Relaxed surfaces of PbTm2Se4 (I-42d)

Miller indices refer to the conventional cell with roughly a = 8.7 Å, c = 8.7 Å. A slab's termination, or an adsorbate's site, needn't be the most stable one. Unless it was free, the lattice is the bulk crystal's, which may come from another functional.

A (100) slab (4 Pb, 16 Se and 8 Tm atoms), relaxed in r2SCAN+rVV10 with the first 12 atoms held:
28
Lattice="8.7755 0 0 0 8.7789 0 0 0 24.0755" pbc="T T F"
Se 8.177 0.596 10.504
Se 4.987 1.598 10.504
Tm 2.194 1.097 11.042
Se 1.534 3.793 11.439
Se 2.854 7.181 11.439
Pb 4.388 4.389 12.038
Pb 0 6.584 12.038
Se 7.242 3.793 12.637
Se 5.921 7.181 12.637
Tm 6.582 1.097 13.033
Se 0.599 0.596 13.571
Se 3.789 1.598 13.571
Pb 3.996 1.85 7.774
Se 3.612 7.865 8.066
Se 1.496 2.925 8.27
Se 8.358 6.017 9.06
Se 5.147 4.861 9.181
Tm 2.345 5.524 9.163
Tm 5.832 7.55 9.808
Tm 7.732 3.397 9.919
Tm 3.344 7.576 14.156
Tm 1.445 3.424 14.267
Tm 6.732 5.45 14.912
Se 0.759 6.113 14.894
Se 3.97 4.957 15.016
Se 5.884 8.049 15.805
Se 8 3.109 16.009
Pb 8.383 0.344 16.302

A (100) slab with O added as an adsorbate (1 O, 4 Pb, 16 Se and 8 Tm atoms), relaxed in r2SCAN+rVV10 with the first 17 atoms held:
29
Lattice="8.7755 0 0 0 8.7789 0 0 0 24.0755" pbc="T T F"
Pb 3.996 1.85 6.524
Se 3.612 7.865 6.816
Se 1.496 2.925 7.02
Se 8.358 6.017 7.81
Se 5.147 4.861 7.931
Tm 2.345 5.524 7.913
Tm 5.832 7.55 8.558
Tm 7.732 3.397 8.669
Se 8.177 0.596 9.254
Se 4.987 1.598 9.254
Tm 2.194 1.097 9.792
Se 1.534 3.793 10.189
Se 2.854 7.181 10.189
Pb 4.388 4.389 10.788
Pb 0 6.584 10.788
Se 7.242 3.793 11.387
Se 5.921 7.181 11.387
Tm 6.641 1.067 12.101
Se 0.533 0.514 12.309
Se 3.805 1.54 12.323
Tm 0.932 3.304 13.019
Tm 3.587 7.187 13.068
O 4.484 5.407 13.383
Tm 6.491 5.441 13.65
Se 0.955 5.977 13.747
Se 2.919 1.957 14.508
Se 7.434 2.782 14.547
Se 6.031 8.051 14.598
Pb 8.732 0.192 15.041

A (100) slab with O added as an adsorbate (1 O, 4 Pb, 16 Se and 8 Tm atoms), relaxed in r2SCAN+rVV10 with the first 17 atoms held:
29
Lattice="8.7755 0 0 0 8.7789 0 0 0 24.0755" pbc="T T F"
Pb 3.996 1.85 6.524
Se 3.612 7.865 6.816
Se 1.496 2.925 7.02
Se 8.358 6.017 7.81
Se 5.147 4.861 7.931
Tm 2.345 5.524 7.913
Tm 5.832 7.55 8.558
Tm 7.732 3.397 8.669
Se 8.177 0.596 9.254
Se 4.987 1.598 9.254
Tm 2.194 1.097 9.792
Se 1.534 3.793 10.189
Se 2.854 7.181 10.189
Pb 4.388 4.389 10.788
Pb 0 6.584 10.788
Se 7.242 3.793 11.387
Se 5.921 7.181 11.387
Tm 6.551 1.069 11.854
Se 3.723 1.514 12.432
Se 0.485 0.794 12.456
Tm 1.234 3.488 13.011
Tm 3.434 7.489 12.992
Se 0.926 6.202 13.608
Tm 6.569 5.621 13.736
Se 4.006 4.082 13.76
O 4.455 5.966 14.077
Se 6.111 8.395 14.463
Se 7.986 3.44 14.954
Pb 8.493 0.706 15.223

A (100) slab with O added as an adsorbate (1 O, 4 Pb, 16 Se and 8 Tm atoms), relaxed in r2SCAN+rVV10 with the first 17 atoms held:
29
Lattice="8.7755 0 0 0 8.7789 0 0 0 24.0755" pbc="T T F"
Pb 3.996 1.85 6.524
Se 3.612 7.865 6.816
Se 1.496 2.925 7.02
Se 8.358 6.017 7.81
Se 5.147 4.861 7.931
Tm 2.345 5.524 7.913
Tm 5.832 7.55 8.558
Tm 7.732 3.397 8.669
Se 8.177 0.596 9.254
Se 4.987 1.598 9.254
Tm 2.194 1.097 9.792
Se 1.534 3.793 10.189
Se 2.854 7.181 10.189
Pb 4.388 4.389 10.788
Pb 0 6.584 10.788
Se 7.242 3.793 11.387
Se 5.921 7.181 11.387
Tm 6.55 1.15 11.976
Se 3.653 1.544 12.345
Se 0.537 0.41 12.594
Tm 1.202 3.204 12.947
Tm 3.224 7.602 12.934
Se 3.63 4.817 13.661
Tm 6.422 5.417 13.716
Se 1.148 5.856 13.981
O 8.111 6.494 14.144
Se 7.488 2.794 14.446
Se 5.333 7.9 14.759
Pb 7.968 8.65 15.177

A (100) slab with O added as an adsorbate (1 O, 4 Pb, 16 Se and 8 Tm atoms), relaxed in r2SCAN+rVV10 with the first 17 atoms held:
29
Lattice="8.7755 0 0 0 8.7789 0 0 0 24.0755" pbc="T T F"
Pb 3.996 1.85 6.524
Se 3.612 7.865 6.816
Se 1.496 2.925 7.02
Se 8.358 6.017 7.81
Se 5.147 4.861 7.931
Tm 2.345 5.524 7.913
Tm 5.832 7.55 8.558
Tm 7.732 3.397 8.669
Se 8.177 0.596 9.254
Se 4.987 1.598 9.254
Tm 2.194 1.097 9.792
Se 1.534 3.793 10.189
Se 2.854 7.181 10.189
Pb 4.388 4.389 10.788
Pb 0 6.584 10.788
Se 7.242 3.793 11.387
Se 5.921 7.181 11.387
Tm 6.494 1.089 11.701
Se 3.706 1.565 12.404
Se 0.458 0.822 12.521
Tm 3.322 7.518 12.885
Tm 1.558 3.507 13.106
Se 0.897 6.189 13.535
Se 4.087 4.974 13.813
Tm 6.883 5.418 13.788
Se 5.563 8.667 14.402
O 6.635 7.214 14.731
Se 8.343 3.386 15.088
Pb 8.276 0.606 15.15

A (100) slab with S added as an adsorbate (4 Pb, 1 S, 16 Se and 8 Tm atoms), relaxed in r2SCAN+rVV10 with the first 17 atoms held:
29
Lattice="8.7755 0 0 0 8.7789 0 0 0 24.0755" pbc="T T F"
Pb 3.996 1.85 6.524
Se 3.612 7.865 6.816
Se 1.496 2.925 7.02
Se 8.358 6.017 7.81
Se 5.147 4.861 7.931
Tm 2.345 5.524 7.913
Tm 5.832 7.55 8.558
Tm 7.732 3.397 8.669
Se 8.177 0.596 9.254
Se 4.987 1.598 9.254
Tm 2.194 1.097 9.792
Se 1.534 3.793 10.189
Se 2.854 7.181 10.189
Pb 4.388 4.389 10.788
Pb 0 6.584 10.788
Se 7.242 3.793 11.387
Se 5.921 7.181 11.387
Tm 6.499 1.142 11.754
Se 3.669 1.425 12.391
Se 0.425 0.732 12.562
Tm 1.381 3.406 12.974
Tm 3.28 7.458 12.986
Se 3.761 4.774 13.65
Tm 6.547 5.172 13.72
Se 0.659 6.152 13.701
S 6.367 2.202 14.399
Se 5.507 7.444 14.883
Se 8.171 3.41 15.07
Pb 7.944 8.723 15.068

A (100) slab with S added as an adsorbate (4 Pb, 1 S, 16 Se and 8 Tm atoms), relaxed in r2SCAN+rVV10 with the first 17 atoms held:
29
Lattice="8.7755 0 0 0 8.7789 0 0 0 24.0755" pbc="T T F"
Pb 3.996 1.85 6.524
Se 3.612 7.865 6.816
Se 1.496 2.925 7.02
Se 8.358 6.017 7.81
Se 5.147 4.861 7.931
Tm 2.345 5.524 7.913
Tm 5.832 7.55 8.558
Tm 7.732 3.397 8.669
Se 8.177 0.596 9.254
Se 4.987 1.598 9.254
Tm 2.194 1.097 9.792
Se 1.534 3.793 10.189
Se 2.854 7.181 10.189
Pb 4.388 4.389 10.788
Pb 0 6.584 10.788
Se 7.242 3.793 11.387
Se 5.921 7.181 11.387
Tm 6.855 0.995 11.891
Se 4.033 1.57 12.236
Se 0.776 0.689 12.322
Tm 3.318 7.615 12.993
Tm 1.658 3.426 13.212
Tm 6.876 5.488 13.644
Se 0.892 6.145 13.628
Se 4.119 5.035 13.831
S 3.284 1.39 14.353
Se 6.319 8.182 14.424
Se 8.154 3.164 14.794
Pb 0.002 0.44 15.109

A (100) slab with S added as an adsorbate (4 Pb, 1 S, 16 Se and 8 Tm atoms), relaxed in r2SCAN+rVV10 with the first 17 atoms held:
29
Lattice="8.7755 0 0 0 8.7789 0 0 0 24.0755" pbc="T T F"
Pb 3.996 1.85 6.524
Se 3.612 7.865 6.816
Se 1.496 2.925 7.02
Se 8.358 6.017 7.81
Se 5.147 4.861 7.931
Tm 2.345 5.524 7.913
Tm 5.832 7.55 8.558
Tm 7.732 3.397 8.669
Se 8.177 0.596 9.254
Se 4.987 1.598 9.254
Tm 2.194 1.097 9.792
Se 1.534 3.793 10.189
Se 2.854 7.181 10.189
Pb 4.388 4.389 10.788
Pb 0 6.584 10.788
Se 7.242 3.793 11.387
Se 5.921 7.181 11.387
Tm 6.487 1.094 11.754
Se 3.691 1.494 12.394
Se 0.398 0.846 12.518
Tm 3.436 7.489 12.97
Tm 1.548 3.432 13.181
Tm 6.731 5.604 13.65
Se 0.754 6.166 13.672
Se 4.047 4.873 13.802
Se 5.802 8.087 14.553
Se 7.538 3.23 15.129
Pb 8.429 0.418 15.172
S 0.942 3.042 15.687

A (100) slab (4 Pb, 16 Se and 8 Tm atoms), relaxed in r2SCAN+rVV10 with the first 17 atoms held:
28
Lattice="8.7755 0 0 0 8.7789 0 0 0 24.0755" pbc="T T F"
Pb 3.996 1.85 6.524
Se 3.612 7.865 6.816
Se 1.496 2.925 7.02
Se 8.358 6.017 7.81
Se 5.147 4.861 7.931
Tm 2.345 5.524 7.913
Tm 5.832 7.55 8.558
Tm 7.732 3.397 8.669
Se 8.177 0.596 9.254
Se 4.987 1.598 9.254
Tm 2.194 1.097 9.792
Se 1.534 3.793 10.189
Se 2.854 7.181 10.189
Pb 4.388 4.389 10.788
Pb 0 6.584 10.788
Se 7.242 3.793 11.387
Se 5.921 7.181 11.387
Tm 6.512 1.081 11.758
Se 3.714 1.532 12.4
Se 0.472 0.815 12.478
Tm 3.398 7.528 12.94
Tm 1.438 3.494 13.07
Se 0.79 6.208 13.616
Tm 6.76 5.481 13.69
Se 4.011 4.915 13.781
Se 5.849 8.069 14.561
Se 8.063 3.308 14.923
Pb 8.295 0.512 15.142
